Relaxed structures: Fd-3m LaMg2(100) on Ibam SiS2(010)

4 cells of LaMg2(100) on 5 of SiS2(010), with [01-1] along [10-2]; the film is strained by +0.7% and −0.3% in the plane and +0.0% along its normal. The learned potential PET-MAD placed the film on the substrate, for up to three pairs of terminations. DFT then relaxed up to 6 Å on each side of the interface, with the rest of the substrate held and the rest of the film rigid, and the same atoms of each slab alone.

The interface (24 La, 48 Mg, 80 S and 40 Si atoms), relaxed in r2SCAN+rVV10:
192
Lattice="-11.0491 5.5796 0 -5.5245 -11.1591 0 0 0 44.8" pbc="T T F"
S -8.289 -9.513 7.071
S -11.052 -7.218 7.075
S -5.527 -7.218 7.075
S -13.813 -3.933 7.071
S -8.289 -3.933 7.071
S -2.764 -3.933 7.071
S -11.052 -1.639 7.075
S -5.527 -1.639 7.075
S -8.289 1.646 7.071
S -11.052 3.941 7.075
Si -9.671 -8.367 8.225
Si -6.908 -8.366 8.225
Si -4.146 -8.367 8.225
Si -12.433 -2.786 8.225
Si -9.671 -2.788 8.225
Si -6.908 -2.786 8.225
Si -4.146 -2.788 8.225
Si -1.384 -2.786 8.225
Si -9.671 2.792 8.225
Si -6.908 2.793 8.225
S -5.527 -9.528 9.361
S -8.29 -7.212 9.367
S -11.052 -3.949 9.361
S -5.527 -3.949 9.361
S -13.814 -1.632 9.367
S -8.29 -1.632 9.367
S -2.765 -1.632 9.367
S -11.051 1.631 9.361
S -5.527 1.631 9.361
S -8.29 3.947 9.367
S -11.049 -6.747 11.935
S -5.524 -6.747 11.935
S -13.811 -4.412 11.935
S -8.287 -4.412 11.935
S -2.762 -4.412 11.935
S -11.049 -1.167 11.935
S -5.524 -1.167 11.935
S -8.287 1.167 11.935
S -2.762 1.167 11.935
S -11.049 4.412 11.935
Si -15.193 -5.579 13.063
Si -12.43 -5.579 13.063
Si -9.668 -5.58 13.063
Si -6.906 -5.579 13.063
Si -4.143 -5.58 13.063
Si -12.43 0 13.063
Si -9.668 0 13.063
Si -6.906 0 13.063
Si -4.143 0 13.063
Si -1.381 0 13.063
S -5.525 -9.992 14.191
S -13.811 -6.747 14.191
S -8.287 -6.747 14.191
S -11.049 -4.412 14.191
S -5.525 -4.412 14.191
S -13.811 -1.167 14.191
S -8.287 -1.167 14.191
S -2.762 -1.167 14.191
S -11.049 1.167 14.191
S -5.524 1.167 14.191
S -8.287 -9.537 16.682
S -11.049 -7.202 16.682
S -5.525 -7.202 16.682
S -13.811 -3.957 16.682
S -8.287 -3.957 16.682
S -2.762 -3.957 16.682
S -11.049 -1.623 16.682
S -5.524 -1.622 16.682
S -8.287 1.623 16.682
S -11.049 3.957 16.682
Si -9.668 -8.369 17.81
Si -6.906 -8.369 17.81
Si -4.143 -8.369 17.81
Si -12.43 -2.79 17.81
Si -9.668 -2.79 17.81
Si -6.906 -2.79 17.81
Si -4.143 -2.79 17.81
Si -1.381 -2.79 17.81
Si -9.668 2.79 17.81
Si -6.906 2.79 17.81
S -5.524 -9.537 18.938
S -8.287 -7.202 18.938
S -11.049 -3.957 18.938
S -5.524 -3.957 18.938
S -13.811 -1.623 18.938
S -8.287 -1.623 18.938
S -2.762 -1.622 18.938
S -11.049 1.623 18.938
S -5.524 1.622 18.938
S -8.287 3.957 18.938
S -2.696 -4.414 21.31
S -11.052 -1.209 21.309
S -5.596 -1.17 21.309
S -8.286 1.207 21.309
S -11 -6.759 21.422
S -5.54 -6.721 21.423
S -13.862 -4.404 21.423
S -2.752 1.137 21.423
S -11.029 4.368 21.449
S -8.309 -4.37 21.452
Si -4.092 -5.545 22.447
Si -9.67 -0.001 22.384
Si -4.199 -0.039 22.447
Si -12.431 -5.582 22.476
Si -12.429 -0.055 22.464
Si -6.91 0.052 22.465
Si -15.21 -5.583 22.607
Si -9.652 -5.581 22.607
Si -6.871 -5.491 22.555
Si -1.419 -0.093 22.553
S -5.405 -4.261 23.568
S -2.885 -1.324 23.564
S -13.821 -1.161 23.632
S -8.32 -1.134 23.63
S -11.02 1.133 23.629
S -5.518 1.157 23.634
S -13.744 -6.759 23.716
S -11.118 -4.405 23.716
S -5.625 -10.11 23.846
S -8.189 -6.638 23.844
La -6.898 -8.37 25.94
La -4.135 -2.794 25.997
La -9.67 0.001 26.114
La -12.429 -5.581 26.171
Mg -4.12 -6.317 26.995
Mg -6.905 -4.845 27.014
Mg -12.437 -2.079 27.037
Mg -1.367 -0.737 27.013
Mg -4.152 0.733 26.994
Mg -6.888 2.073 27.036
Mg -9.641 -3.486 27.058
Mg -9.684 3.481 27.059
La -6.916 -1.398 28.133
La -12.405 1.393 28.131
La -9.691 -6.996 28.161
La -15.158 -4.167 28.162
Mg -7.574 -9.751 29.152
Mg -13.114 -6.974 29.232
Mg -6.224 -6.991 29.152
Mg -11.733 -4.19 29.231
Mg -4.806 -4.165 29.16
Mg -10.357 -1.388 29.225
Mg -3.466 -1.419 29.16
Mg -8.966 1.384 29.225
La -8.262 -4.182 30.253
La -13.824 -1.396 30.274
La -5.498 1.392 30.272
La -11.059 4.18 30.255
Mg -5.518 -9.069 31.399
Mg -8.28 -7.674 31.399
Mg -11.042 -6.279 31.399
Mg -13.804 -4.884 31.399
Mg -2.755 -3.489 31.399
Mg -5.518 -2.094 31.399
Mg -8.28 -0.699 31.399
Mg -11.042 0.695 31.399
La -5.518 -5.582 32.494
La -11.042 -2.792 32.494
La -2.755 -0.002 32.494
La -8.28 2.788 32.494
Mg -10.347 -8.373 33.551
Mg -15.871 -5.583 33.551
Mg -8.97 -5.581 33.553
Mg -14.494 -2.791 33.553
Mg -7.585 -2.794 33.551
Mg -13.109 -0.004 33.551
Mg -6.207 -0.002 33.553
Mg -11.732 2.788 33.553
La -6.903 -8.369 34.752
La -12.427 -5.579 34.752
La -4.141 -2.79 34.752
La -9.665 0 34.752
Mg -4.119 -6.287 35.718
Mg -6.92 -4.878 35.719
Mg -9.644 -3.498 35.718
Mg -12.444 -2.088 35.719
Mg -1.357 -0.708 35.718
Mg -4.157 0.702 35.719
Mg -6.881 2.082 35.718
Mg -9.682 3.492 35.719
La -9.658 -6.981 36.727
La -15.183 -4.191 36.727
La -6.896 -1.402 36.727
La -12.421 1.388 36.727
Mg -7.582 -9.756 37.765
Mg -13.107 -6.966 37.765
Mg -6.211 -6.992 37.764
Mg -11.735 -4.203 37.764
Mg -4.82 -4.176 37.765
Mg -10.344 -1.386 37.765
Mg -3.449 -1.413 37.764
Mg -8.973 1.377 37.764

The strained slab of Fd-3m LaMg2(100) alone (24 La and 48 Mg atoms), relaxed in r2SCAN+rVV10:
72
Lattice="-11.0491 5.5796 0 -5.5245 -11.1591 0 0 0 25.6" pbc="T T F"
La -7.137 -8.254 7.017
La -12.172 -5.707 7.018
La -4.364 -2.68 7.019
La -9.466 -0.101 7.019
Mg -4.138 -6.28 7.774
Mg -6.963 -4.862 7.815
Mg -9.599 -3.509 7.815
Mg -12.429 -2.101 7.777
Mg -1.374 -0.697 7.776
Mg -4.201 0.716 7.815
Mg -6.843 2.059 7.815
Mg -9.663 3.486 7.776
La -9.664 -6.976 8.831
La -6.896 -1.4 8.83
La -15.188 -4.187 8.866
La -12.419 1.389 8.859
Mg -7.591 -9.75 9.986
Mg -13.099 -6.967 9.985
Mg -6.221 -6.987 9.984
Mg -11.731 -4.203 9.984
Mg -4.826 -4.172 9.986
Mg -10.339 -1.386 9.988
Mg -3.456 -1.408 9.985
Mg -8.971 1.379 9.986
La -13.803 -1.397 11.044
La -11.039 4.187 11.045
La -8.277 -4.184 11.115
La -5.516 1.392 11.115
Mg -5.514 -9.067 12.175
Mg -8.276 -7.672 12.175
Mg -11.038 -6.278 12.175
Mg -13.8 -4.883 12.175
Mg -2.751 -3.488 12.175
Mg -5.514 -2.093 12.175
Mg -8.276 -0.698 12.175
Mg -11.038 0.697 12.175
La -5.514 -5.58 13.27
La -11.038 -2.79 13.27
La -2.751 -0.001 13.27
La -8.276 2.789 13.27
Mg -10.343 -8.372 14.328
Mg -15.868 -5.582 14.328
Mg -8.966 -5.58 14.329
Mg -14.49 -2.79 14.329
Mg -7.581 -2.792 14.328
Mg -13.105 -0.003 14.328
Mg -6.204 0 14.329
Mg -11.728 2.79 14.329
La -6.899 -8.368 15.528
La -12.424 -5.578 15.528
La -4.137 -2.788 15.528
La -9.661 0.002 15.528
Mg -4.115 -6.286 16.494
Mg -6.916 -4.876 16.495
Mg -9.64 -3.496 16.494
Mg -12.44 -2.087 16.495
Mg -1.353 -0.706 16.494
Mg -4.154 0.703 16.495
Mg -6.878 2.083 16.494
Mg -9.678 3.493 16.495
La -9.655 -6.98 17.503
La -15.179 -4.19 17.503
La -6.892 -1.4 17.503
La -12.417 1.39 17.503
Mg -7.578 -9.754 18.541
Mg -13.103 -6.965 18.541
Mg -6.207 -6.991 18.54
Mg -11.732 -4.201 18.54
Mg -4.816 -4.175 18.541
Mg -10.34 -1.385 18.541
Mg -3.445 -1.411 18.54
Mg -8.969 1.378 18.54

The interface (24 La, 48 Mg, 80 S and 40 Si atoms), relaxed in r2SCAN+rVV10:
192
Lattice="-11.0491 5.5796 0 -5.5245 -11.1591 0 0 0 43.2" pbc="T T F"
S -8.289 -9.513 6.556
S -11.052 -7.218 6.56
S -5.527 -7.218 6.56
S -13.813 -3.933 6.556
S -8.289 -3.933 6.556
S -2.764 -3.933 6.556
S -11.052 -1.639 6.56
S -5.527 -1.639 6.56
S -8.289 1.646 6.556
S -11.052 3.941 6.56
Si -9.671 -8.367 7.71
Si -6.908 -8.366 7.71
Si -4.146 -8.367 7.71
Si -12.433 -2.786 7.71
Si -9.671 -2.788 7.71
Si -6.908 -2.786 7.71
Si -4.146 -2.788 7.71
Si -1.384 -2.786 7.71
Si -9.671 2.792 7.71
Si -6.908 2.793 7.71
S -5.527 -9.528 8.846
S -11.052 -3.949 8.846
S -5.527 -3.949 8.846
S -11.051 1.631 8.846
S -5.527 1.631 8.846
S -8.29 -7.212 8.852
S -13.814 -1.632 8.852
S -8.29 -1.632 8.852
S -2.765 -1.632 8.852
S -8.29 3.947 8.852
S -11.049 -6.747 11.42
S -5.524 -6.747 11.42
S -13.811 -4.412 11.42
S -8.287 -4.412 11.42
S -2.762 -4.412 11.42
S -11.049 -1.167 11.42
S -5.524 -1.167 11.42
S -8.287 1.167 11.42
S -2.762 1.167 11.42
S -11.049 4.412 11.42
Si -15.193 -5.579 12.548
Si -12.43 -5.579 12.548
Si -9.668 -5.58 12.548
Si -6.906 -5.579 12.548
Si -4.143 -5.58 12.548
Si -12.43 0 12.548
Si -9.668 0 12.548
Si -6.906 0 12.548
Si -4.143 0 12.548
Si -1.381 0 12.548
S -5.525 -9.992 13.677
S -13.811 -6.747 13.677
S -8.287 -6.747 13.677
S -11.049 -4.412 13.677
S -5.525 -4.412 13.677
S -13.811 -1.167 13.677
S -8.287 -1.167 13.677
S -2.762 -1.167 13.677
S -11.049 1.167 13.677
S -5.524 1.167 13.677
S -8.287 -9.537 16.167
S -11.049 -7.202 16.167
S -5.525 -7.202 16.167
S -13.811 -3.957 16.167
S -8.287 -3.957 16.167
S -2.762 -3.957 16.167
S -11.049 -1.623 16.167
S -5.524 -1.622 16.167
S -8.287 1.623 16.167
S -11.049 3.957 16.167
Si -9.668 -8.369 17.295
Si -6.906 -8.369 17.295
Si -4.143 -8.369 17.295
Si -12.43 -2.79 17.295
Si -9.668 -2.79 17.295
Si -6.906 -2.79 17.295
Si -4.143 -2.79 17.295
Si -1.381 -2.79 17.295
Si -9.668 2.79 17.295
Si -6.906 2.79 17.295
S -5.524 -9.537 18.423
S -8.287 -7.202 18.423
S -11.049 -3.957 18.423
S -5.524 -3.957 18.423
S -13.811 -1.623 18.423
S -8.287 -1.623 18.423
S -2.762 -1.622 18.423
S -11.049 1.623 18.423
S -5.524 1.622 18.423
S -8.287 3.957 18.423
S -5.41 -1.024 20.647
S -8.292 -4.493 20.745
S -11.219 -6.774 20.772
S -2.49 1.203 20.762
S -5.545 -6.828 20.901
S -2.822 -4.52 20.875
S -13.879 -4.362 20.942
S -10.932 4.315 20.908
S -8.227 1.214 21.107
S -10.838 -0.856 21.687
Si -3.99 0.085 21.749
Si -9.75 -5.628 21.784
Si -7.008 -5.702 21.935
Si -6.726 0.061 21.923
Si -12.472 -5.552 22.003
Si -1.289 -0.085 21.975
Si -15.167 -5.619 22.075
Si -4.241 -5.581 22.07
Si -12.509 0.214 22.31
S -2.818 -1.29 22.925
Si -9.342 0.347 22.891
S -8.471 -6.923 22.99
S -10.993 -4.308 23.005
S -5.251 1.31 22.989
S -5.509 -10.128 23.318
S -13.784 -6.712 23.304
S -5.805 -4.558 23.304
S -13.938 -1.156 23.32
S -7.721 -1.228 23.308
S -11.978 1.688 23.701
Mg -9.749 1.978 25.042
Mg -6.884 -6.241 25.234
Mg -9.611 -4.907 25.24
Mg -4.155 -0.746 25.245
Mg -6.961 0.511 25.189
Mg -4.199 -7.84 25.299
Mg -12.489 -3.504 25.279
Mg -1.352 -2.061 25.344
La -9.725 -8.441 25.797
La -6.836 -2.842 25.87
La -15.163 -5.668 25.953
La -12.596 -0.022 25.999
Mg -11.726 -5.689 27.238
Mg -10.355 -2.793 27.245
Mg -7.594 2.708 27.189
Mg -6.311 -8.407 27.266
Mg -3.474 -2.861 27.314
Mg -9.055 -0.041 27.285
Mg -2.117 0.009 27.294
Mg -4.843 -5.646 27.352
La -8.308 -5.589 28.264
La -13.812 -2.856 28.324
La -5.572 -0.087 28.261
La -11.037 2.722 28.328
Mg -5.522 -10.524 29.395
Mg -8.335 -9.101 29.402
Mg -11.057 -7.747 29.362
Mg -13.83 -6.336 29.386
Mg -2.768 -4.931 29.435
Mg -5.554 -3.525 29.418
Mg -8.291 -2.148 29.397
Mg -11.08 -0.75 29.421
La -5.543 -7.029 30.551
La -11.067 -4.239 30.551
La -2.781 -1.449 30.551
La -8.305 1.34 30.551
Mg -8.996 -7.029 31.646
Mg -14.52 -4.239 31.646
Mg -7.615 -4.239 31.646
Mg -13.139 -1.449 31.646
Mg -6.233 -1.449 31.646
Mg -11.758 1.341 31.646
Mg -4.852 1.34 31.646
Mg -10.377 4.13 31.646
La -6.927 -9.819 32.712
La -12.452 -7.029 32.712
La -4.165 -4.239 32.712
La -9.689 -1.449 32.712
Mg -4.164 -7.723 33.794
Mg -6.924 -6.33 33.788
Mg -9.689 -4.933 33.794
Mg -12.449 -3.54 33.788
Mg -1.402 -2.144 33.794
Mg -4.162 -0.75 33.788
Mg -6.926 0.646 33.794
Mg -9.687 2.039 33.788
La -9.687 -8.421 34.937
La -15.211 -5.632 34.937
La -6.925 -2.842 34.937
La -12.449 -0.052 34.937
Mg -6.25 -8.436 35.982
Mg -11.775 -5.646 35.982
Mg -4.848 -5.622 35.986
Mg -3.488 -2.856 35.982
Mg -10.373 -2.832 35.986
Mg -9.013 -0.067 35.982
Mg -2.086 -0.042 35.986
Mg -7.611 2.748 35.986
La -8.31 -5.634 36.758
La -13.835 -2.844 36.758
La -5.548 -0.054 36.758
La -11.072 2.735 36.758

The strained slab of Fd-3m LaMg2(100) alone (24 La and 48 Mg atoms), relaxed in r2SCAN+rVV10:
72
Lattice="-11.0491 5.5796 0 -5.5245 -11.1591 0 0 0 25.6" pbc="T T F"
Mg -4.149 -7.68 6.99
Mg -6.933 -6.266 6.99
Mg -9.674 -4.89 6.989
Mg -12.458 -3.477 6.992
Mg -1.387 -2.101 6.99
Mg -4.171 -0.687 6.99
Mg -6.912 0.689 6.989
Mg -9.696 2.103 6.991
La -9.682 -8.369 8.017
La -15.206 -5.579 8.015
La -6.919 -2.789 8.017
La -12.444 0 8.016
Mg -6.239 -8.383 9.064
Mg -11.763 -5.593 9.064
Mg -4.841 -5.563 9.063
Mg -10.365 -2.774 9.063
Mg -3.476 -2.803 9.065
Mg -9.001 -0.014 9.065
Mg -2.078 0.016 9.063
Mg -7.602 2.806 9.063
La -8.301 -5.578 10.123
La -13.825 -2.787 10.121
La -5.538 0.002 10.123
La -11.063 2.791 10.121
Mg -5.532 -10.463 11.23
Mg -8.309 -9.062 11.228
Mg -11.057 -7.673 11.232
Mg -13.834 -6.272 11.227
Mg -2.77 -4.884 11.231
Mg -5.547 -3.483 11.228
Mg -8.295 -2.094 11.231
Mg -11.071 -0.693 11.228
La -5.538 -6.974 12.337
La -11.062 -4.184 12.337
La -2.776 -1.394 12.337
La -8.3 1.396 12.337
Mg -8.991 -6.974 13.432
Mg -14.515 -4.184 13.432
Mg -7.609 -4.184 13.432
Mg -13.134 -1.394 13.432
Mg -6.228 -1.394 13.432
Mg -11.753 1.396 13.432
Mg -4.847 1.396 13.432
Mg -10.372 4.186 13.432
La -6.922 -9.763 14.498
La -12.447 -6.973 14.498
La -4.16 -4.184 14.498
La -9.684 -1.394 14.498
Mg -4.159 -7.668 15.58
Mg -6.919 -6.275 15.575
Mg -9.684 -4.878 15.58
Mg -12.444 -3.485 15.575
Mg -1.397 -2.088 15.58
Mg -4.157 -0.695 15.575
Mg -6.921 0.701 15.58
Mg -9.682 2.095 15.575
La -9.682 -8.366 16.723
La -15.206 -5.577 16.723
La -6.92 -2.787 16.723
La -12.444 0.003 16.723
Mg -6.245 -8.381 17.768
Mg -11.77 -5.591 17.768
Mg -4.843 -5.566 17.772
Mg -10.368 -2.777 17.772
Mg -3.483 -2.801 17.768
Mg -9.008 -0.012 17.768
Mg -2.081 0.013 17.772
Mg -7.605 2.803 17.772
La -8.305 -5.579 18.545
La -13.83 -2.789 18.545
La -5.543 0.001 18.545
La -11.067 2.79 18.545

The interface (24 La, 48 Mg, 80 S and 40 Si atoms), relaxed in r2SCAN+rVV10:
192
Lattice="-11.0491 5.5796 0 -5.5245 -11.1591 0 0 0 44.8" pbc="T T F"
S -8.289 -9.513 6.913
S -11.052 -7.218 6.917
S -5.527 -7.218 6.917
S -13.813 -3.933 6.913
S -8.289 -3.933 6.913
S -2.764 -3.933 6.913
S -11.052 -1.639 6.917
S -5.527 -1.639 6.917
S -8.289 1.646 6.913
S -11.052 3.941 6.917
Si -9.671 -8.367 8.067
Si -6.908 -8.366 8.067
Si -4.146 -8.367 8.067
Si -12.433 -2.786 8.067
Si -9.671 -2.788 8.067
Si -6.908 -2.786 8.067
Si -4.146 -2.788 8.067
Si -1.384 -2.786 8.067
Si -9.671 2.792 8.067
Si -6.908 2.793 8.067
S -5.527 -9.528 9.203
S -8.29 -7.212 9.209
S -11.052 -3.949 9.203
S -5.527 -3.949 9.203
S -13.814 -1.632 9.209
S -8.29 -1.632 9.209
S -2.765 -1.632 9.209
S -11.051 1.631 9.203
S -5.527 1.631 9.203
S -8.29 3.947 9.209
S -11.049 -6.747 11.777
S -5.524 -6.747 11.777
S -13.811 -4.412 11.777
S -8.287 -4.412 11.777
S -2.762 -4.412 11.777
S -11.049 -1.167 11.777
S -5.524 -1.167 11.777
S -8.287 1.167 11.777
S -2.762 1.167 11.777
S -11.049 4.412 11.777
Si -15.193 -5.579 12.905
Si -12.43 -5.579 12.905
Si -9.668 -5.58 12.905
Si -6.906 -5.579 12.905
Si -4.143 -5.58 12.905
Si -12.43 0 12.905
Si -9.668 0 12.905
Si -6.906 0 12.905
Si -4.143 0 12.905
Si -1.381 0 12.905
S -5.525 -9.992 14.034
S -13.811 -6.747 14.034
S -8.287 -6.747 14.034
S -11.049 -4.412 14.034
S -5.525 -4.412 14.034
S -13.811 -1.167 14.034
S -8.287 -1.167 14.034
S -2.762 -1.167 14.034
S -11.049 1.167 14.034
S -5.524 1.167 14.034
S -8.287 -9.537 16.524
S -11.049 -7.202 16.524
S -5.525 -7.202 16.524
S -13.811 -3.957 16.524
S -8.287 -3.957 16.524
S -2.762 -3.957 16.524
S -11.049 -1.623 16.524
S -5.524 -1.622 16.524
S -8.287 1.623 16.524
S -11.049 3.957 16.524
Si -9.668 -8.369 17.652
Si -6.906 -8.369 17.652
Si -4.143 -8.369 17.652
Si -12.43 -2.79 17.652
Si -9.668 -2.79 17.652
Si -6.906 -2.79 17.652
Si -4.143 -2.79 17.652
Si -1.381 -2.79 17.652
Si -9.668 2.79 17.652
Si -6.906 2.79 17.652
S -5.524 -9.537 18.78
S -8.287 -7.202 18.78
S -11.049 -3.957 18.78
S -5.524 -3.957 18.78
S -13.811 -1.623 18.78
S -8.287 -1.623 18.78
S -2.762 -1.622 18.78
S -11.049 1.623 18.78
S -5.524 1.622 18.78
S -8.287 3.957 18.78
S -10.977 -6.71 21.024
S -13.773 -4.422 21.074
S -8.185 1.13 21.11
S -2.824 -4.505 21.182
S -8.204 -4.288 21.193
S -11.01 -1.217 21.177
S -11.152 4.52 21.247
S -5.606 -6.823 21.257
S -5.362 -1.18 21.467
S -2.791 1.348 21.527
Si -12.404 -5.622 22.159
Si -9.681 -5.472 22.179
Si -4.139 -5.722 22.328
Si -15.136 -5.574 22.254
Si -12.455 -0.092 22.258
Si -9.643 0.055 22.251
Si -6.899 -5.517 22.367
Si -6.862 0.029 22.384
Si -1.305 0.174 22.533
Si -4.105 0.09 22.654
S -13.725 -6.879 23.294
S -11.149 1.277 23.347
S -11.112 -4.423 23.436
S -13.781 -1.34 23.406
S -5.23 -9.956 23.636
S -8.402 -6.578 23.558
S -5.424 -4.593 23.637
S -8.279 -1.052 23.602
S -5.631 1.267 23.661
S -2.648 -0.985 23.846
Mg -5.054 -2.581 25.23
Mg -7.643 -8.22 25.42
Mg -13.261 -5.358 25.367
Mg -10.362 0.348 25.565
La -4.331 -8.351 26.013
La -9.803 -5.516 26.095
La -1.641 -2.674 26.104
La -7.059 0.025 26.173
Mg -4.341 -4.838 27.296
Mg -7.134 -3.463 27.304
Mg -9.907 -2.08 27.317
Mg -12.615 -0.656 27.319
Mg -4.32 2.156 27.326
Mg -7.089 3.529 27.322
Mg -9.886 4.875 27.344
Mg -1.606 0.705 27.364
La -12.666 -4.207 28.405
La -4.365 -1.447 28.352
La -7.127 -6.943 28.469
La -9.88 1.443 28.532
Mg -3.654 -6.949 29.44
Mg -5.029 -9.704 29.452
Mg -10.555 -6.934 29.488
Mg -9.2 -4.157 29.459
Mg -2.278 -4.146 29.478
Mg -7.795 -1.352 29.472
Mg -0.915 -1.382 29.471
Mg -6.4 1.426 29.473
La -5.754 -4.154 30.616
La -11.259 -1.39 30.634
La -2.966 1.41 30.64
La -8.499 4.218 30.643
Mg -5.731 -7.638 31.702
Mg -8.493 -6.244 31.702
Mg -11.255 -4.849 31.702
Mg -14.018 -3.454 31.702
Mg -2.969 -2.059 31.702
Mg -5.731 -0.664 31.702
Mg -8.493 0.731 31.702
Mg -11.255 2.126 31.702
La -2.972 -5.55 32.736
La -8.497 -2.76 32.736
La -0.21 0.03 32.736
La -5.734 2.82 32.736
Mg -7.8 -8.334 33.844
Mg -13.324 -5.544 33.844
Mg -5.038 -2.755 33.844
Mg -10.562 0.035 33.844
Mg -6.417 -5.537 33.857
Mg -11.941 -2.748 33.857
Mg -3.655 0.042 33.857
Mg -9.179 2.832 33.857
La -4.364 -8.354 34.985
La -9.889 -5.564 34.985
La -1.602 -2.775 34.985
La -7.126 0.015 34.985
Mg -4.333 -4.831 36.036
Mg -7.109 -3.444 36.044
Mg -9.858 -2.041 36.036
Mg -12.634 -0.654 36.044
Mg -1.571 0.749 36.036
Mg -4.347 2.135 36.044
Mg -7.095 3.539 36.036
Mg -9.871 4.925 36.044
La -7.086 -6.934 36.957
La -12.61 -4.144 36.957
La -4.323 -1.355 36.957
La -9.848 1.435 36.957
Mg -4.885 -9.457 37.964
Mg -10.409 -6.668 37.964
Mg -2.122 -3.878 37.964
Mg -7.647 -1.088 37.964

The strained slab of Fd-3m LaMg2(100) alone (24 La and 48 Mg atoms), relaxed in r2SCAN+rVV10:
72
Lattice="-11.0491 5.5796 0 -5.5245 -11.1591 0 0 0 25.6" pbc="T T F"
Mg -7.609 -8.055 6.452
Mg -13.133 -5.265 6.452
Mg -4.846 -2.475 6.453
Mg -10.371 0.314 6.453
La -4.276 -8.309 7.497
La -9.8 -5.519 7.497
La -1.514 -2.729 7.497
La -7.038 0.06 7.497
Mg -4.301 -4.83 8.403
Mg -7.053 -3.431 8.413
Mg -9.826 -2.04 8.403
Mg -12.578 -0.641 8.413
Mg -1.539 0.75 8.403
Mg -4.291 2.149 8.413
Mg -7.064 3.539 8.403
Mg -9.816 4.939 8.413
La -7.063 -6.927 9.488
La -12.587 -4.137 9.488
La -4.301 -1.348 9.488
La -9.825 1.442 9.488
Mg -4.987 -9.704 10.611
Mg -10.512 -6.914 10.611
Mg -3.614 -6.933 10.605
Mg -9.138 -4.143 10.605
Mg -2.225 -4.125 10.611
Mg -0.851 -1.353 10.605
Mg -7.75 -1.335 10.611
Mg -6.376 1.436 10.605
La -5.691 -4.161 11.739
La -11.215 -1.371 11.739
La -2.928 1.419 11.739
La -8.453 4.209 11.739
Mg -5.682 -7.628 12.809
Mg -8.445 -6.233 12.809
Mg -11.207 -4.838 12.809
Mg -13.969 -3.443 12.809
Mg -2.92 -2.049 12.809
Mg -5.682 -0.654 12.809
Mg -8.445 0.741 12.809
Mg -11.207 2.136 12.809
La -2.924 -5.54 13.842
La -8.448 -2.75 13.842
La -0.161 0.04 13.842
La -5.686 2.83 13.842
Mg -7.751 -8.324 14.95
Mg -13.276 -5.534 14.95
Mg -6.369 -5.527 14.963
Mg -11.893 -2.737 14.963
Mg -4.989 -2.744 14.95
Mg -10.514 0.045 14.95
Mg -3.606 0.052 14.963
Mg -9.131 2.842 14.963
La -4.316 -8.344 16.091
La -9.84 -5.554 16.091
La -1.553 -2.764 16.091
La -7.078 0.025 16.091
Mg -4.285 -4.82 17.142
Mg -9.809 -2.031 17.142
Mg -1.522 0.759 17.142
Mg -7.047 3.549 17.142
Mg -7.061 -3.434 17.151
Mg -12.585 -0.644 17.151
Mg -4.298 2.146 17.151
Mg -9.823 4.935 17.151
La -7.037 -6.924 18.063
La -12.562 -4.134 18.063
La -4.275 -1.344 18.063
La -9.8 1.445 18.063
Mg -4.836 -9.447 19.07
Mg -10.361 -6.657 19.07
Mg -2.074 -3.868 19.07
Mg -7.598 -1.078 19.07
